Relaxed surfaces of CaNa3SbTe3Cs4 (P4/nmm)

Miller indices refer to the conventional cell with roughly a = 5.3 Å, c = 34.6 Å. A slab's termination, or an adsorbate's site, needn't be the most stable one. Unless it was free, the lattice is the bulk crystal's, which may come from another functional.

A (001) slab (2 Ca, 8 Cs, 6 Na, 2 Sb and 6 Te atoms), relaxed in r2SCAN+rVV10 with the first 16 atoms held:
24
Lattice="5.3219 0 0 0 5.3219 0 0 0 48.0895" pbc="T T F"
Sb 3.991 3.991 13.09
Cs 1.33 1.33 14.608
Cs 3.991 3.991 17.114
Te 1.33 1.33 18.402
Na 3.991 1.33 20.07
Na 1.33 3.991 20.07
Te 3.991 3.991 21.747
Cs 1.33 1.33 22.963
Cs 3.991 3.991 25.616
Te 1.33 1.33 26.83
Na 3.991 1.33 28.507
Na 1.33 3.991 28.507
Te 3.991 3.991 30.183
Cs 1.33 1.33 31.398
Cs 3.991 3.991 34.051
Te 1.33 1.33 35.266
Cs 3.991 3.991 8.155
Sb 1.33 1.33 9.701
Ca 3.991 1.33 11.398
Ca 1.33 3.991 11.398
Na 3.991 1.33 36.94
Na 1.33 3.991 36.94
Te 3.991 3.991 38.637
Cs 1.33 1.33 39.794

A (108) slab (8 Ca, 32 Cs, 24 Na, 8 Sb and 24 Te atoms), relaxed in r2SCAN+rVV10:
96
Lattice="5.3219 0 0 0 54.62 0 0 0 28.2315" pbc="T T F"
Na 3.991 14.794 8.239
Ca 3.991 28.703 8.205
Na 3.991 1.153 8.27
Na 3.991 42.197 8.394
Sb 3.991 25.701 8.745
Te 3.991 11.862 8.775
Te 3.991 52.847 8.825
Cs 1.33 22.896 8.915
Te 3.991 39.27 8.946
Cs 3.991 5.1 8.995
Cs 3.991 18.755 9.133
Cs 3.991 32.692 9.116
Cs 3.991 46.144 9.118
Cs 1.33 9.275 9.221
Cs 1.33 50.277 9.315
Te 1.33 2.53 9.422
Te 1.33 16.149 9.4
Sb 1.33 29.93 9.35
Cs 1.33 36.699 9.42
Te 1.33 43.574 9.547
Na 1.33 12.966 9.783
Na 1.33 53.971 9.832
Ca 1.33 26.785 9.922
Na 1.33 40.393 9.957
Na 3.991 10.816 11.621
Ca 3.991 24.619 11.637
Na 3.991 51.864 11.689
Te 3.991 7.646 11.804
Na 3.991 38.288 11.81
Sb 3.991 21.441 11.94
Te 3.991 48.692 11.927
Te 3.991 35.118 12.04
Cs 3.991 1.063 12.13
Cs 3.991 14.656 12.133
Cs 3.991 42.108 12.255
Cs 3.991 28.682 12.365
Cs 1.33 18.346 12.531
Cs 1.33 4.8 12.594
Cs 1.33 32.26 12.709
Cs 1.33 45.848 12.717
Te 1.33 11.849 12.907
Sb 1.33 25.651 12.949
Te 1.33 52.911 12.98
Te 1.33 39.337 13.103
Na 1.33 8.716 13.172
Ca 1.33 22.491 13.265
Na 1.33 49.771 13.272
Na 1.33 36.194 13.391
Na 3.991 6.675 14.841
Ca 3.991 20.377 14.966
Na 3.991 47.718 14.96
Te 3.991 3.532 15.128
Na 3.991 34.152 15.06
Sb 3.991 17.217 15.283
Te 3.991 31.019 15.325
Te 3.991 44.577 15.251
Cs 3.991 10.608 15.522
Cs 3.991 51.64 15.514
Cs 3.991 38.069 15.637
Cs 3.991 24.522 15.7
Cs 1.33 14.187 15.866
Cs 1.33 0.76 15.977
Cs 1.33 28.213 16.098
Cs 1.33 41.806 16.102
Te 1.33 7.75 16.191
Sb 1.33 21.427 16.292
Te 1.33 48.797 16.304
Na 1.33 4.58 16.422
Te 1.33 35.223 16.428
Na 1.33 45.625 16.542
Ca 1.33 18.249 16.595
Na 1.33 32.052 16.61
Na 3.991 2.475 18.275
Ca 3.991 16.084 18.309
Na 3.991 29.902 18.448
Na 3.991 43.518 18.4
Te 3.991 53.914 18.684
Cs 3.991 6.169 18.812
Te 3.991 26.719 18.831
Te 3.991 40.338 18.809
Sb 3.991 12.938 18.881
Cs 3.991 47.211 18.916
Cs 3.991 33.593 19.011
Cs 1.33 10.176 19.115
Cs 1.33 24.113 19.098
Cs 1.33 51.344 19.114
Cs 1.33 37.768 19.237
Te 1.33 3.599 19.286
Cs 3.991 19.972 19.317
Te 1.33 44.642 19.406
Sb 1.33 17.167 19.487
Te 1.33 31.006 19.457
Na 1.33 0.671 19.837
Ca 1.33 14.166 20.027
Na 1.33 28.075 19.993
Na 1.33 41.715 19.962

A (001) slab (2 Ca, 8 Cs, 6 Na, 2 Sb and 6 Te atoms), relaxed in r2SCAN+rVV10:
24
Lattice="5.3219 0 0 0 5.3219 0 0 0 50.596" pbc="T T F"
Na 3.991 1.33 8.458
Te 3.991 3.991 9.811
Cs 1.33 1.33 11.11
Cs 3.991 3.991 13.696
Te 1.33 1.33 14.94
Na 3.991 1.33 16.618
Na 1.33 3.991 16.617
Te 3.991 3.991 18.291
Cs 1.33 1.33 19.579
Cs 3.991 3.991 22.086
Sb 1.33 1.33 23.604
Ca 3.991 1.33 25.298
Ca 1.33 3.991 25.298
Sb 3.991 3.991 26.992
Cs 1.33 1.33 28.51
Cs 3.991 3.991 31.017
Te 1.33 1.33 32.305
Na 3.991 1.33 33.979
Na 1.33 3.991 33.978
Te 3.991 3.991 35.656
Cs 1.33 1.33 36.9
Cs 3.991 3.991 39.486
Te 1.33 1.33 40.785
Na 1.33 3.991 42.138

A (001) slab (4 Ca, 16 Cs, 12 Na, 4 Sb and 12 Te atoms), relaxed in r2SCAN+rVV10 with the first 24 atoms held:
48
Lattice="5.3219 0 0 0 5.3219 0 0 0 82.1589" pbc="T T F"
Cs 3.991 3.991 25.469
Te 1.33 1.33 26.757
Na 3.991 1.33 28.426
Na 1.33 3.991 28.426
Te 3.991 3.991 30.103
Cs 1.33 1.33 31.318
Cs 3.991 3.991 33.971
Te 1.33 1.33 35.186
Na 3.991 1.33 36.862
Na 1.33 3.991 36.862
Te 3.991 3.991 38.539
Cs 1.33 1.33 39.753
Cs 3.991 3.991 42.406
Te 1.33 1.33 43.622
Na 3.991 1.33 45.299
Na 1.33 3.991 45.299
Te 3.991 3.991 46.967
Cs 1.33 1.33 48.255
Cs 3.991 3.991 50.761
Sb 1.33 1.33 52.278
Ca 3.991 1.33 53.97
Ca 1.33 3.991 53.97
Sb 3.991 3.991 55.662
Cs 1.33 1.33 57.179
Cs 3.991 3.991 8.237
Te 1.33 1.33 9.389
Na 3.991 1.33 11.084
Na 1.33 3.991 11.084
Te 3.991 3.991 12.751
Cs 1.33 1.33 14.039
Cs 3.991 3.991 16.545
Sb 1.33 1.33 18.062
Ca 3.991 1.33 19.754
Ca 1.33 3.991 19.754
Sb 3.991 3.991 21.446
Cs 1.33 1.33 22.963
Cs 3.991 3.991 59.685
Te 1.33 1.33 60.973
Na 3.991 1.33 62.642
Na 1.33 3.991 62.642
Te 3.991 3.991 64.319
Cs 1.33 1.33 65.534
Cs 3.991 3.991 68.187
Te 1.33 1.33 69.402
Na 3.991 1.33 71.078
Na 1.33 3.991 71.078
Te 3.991 3.991 72.774
Cs 1.33 1.33 73.921
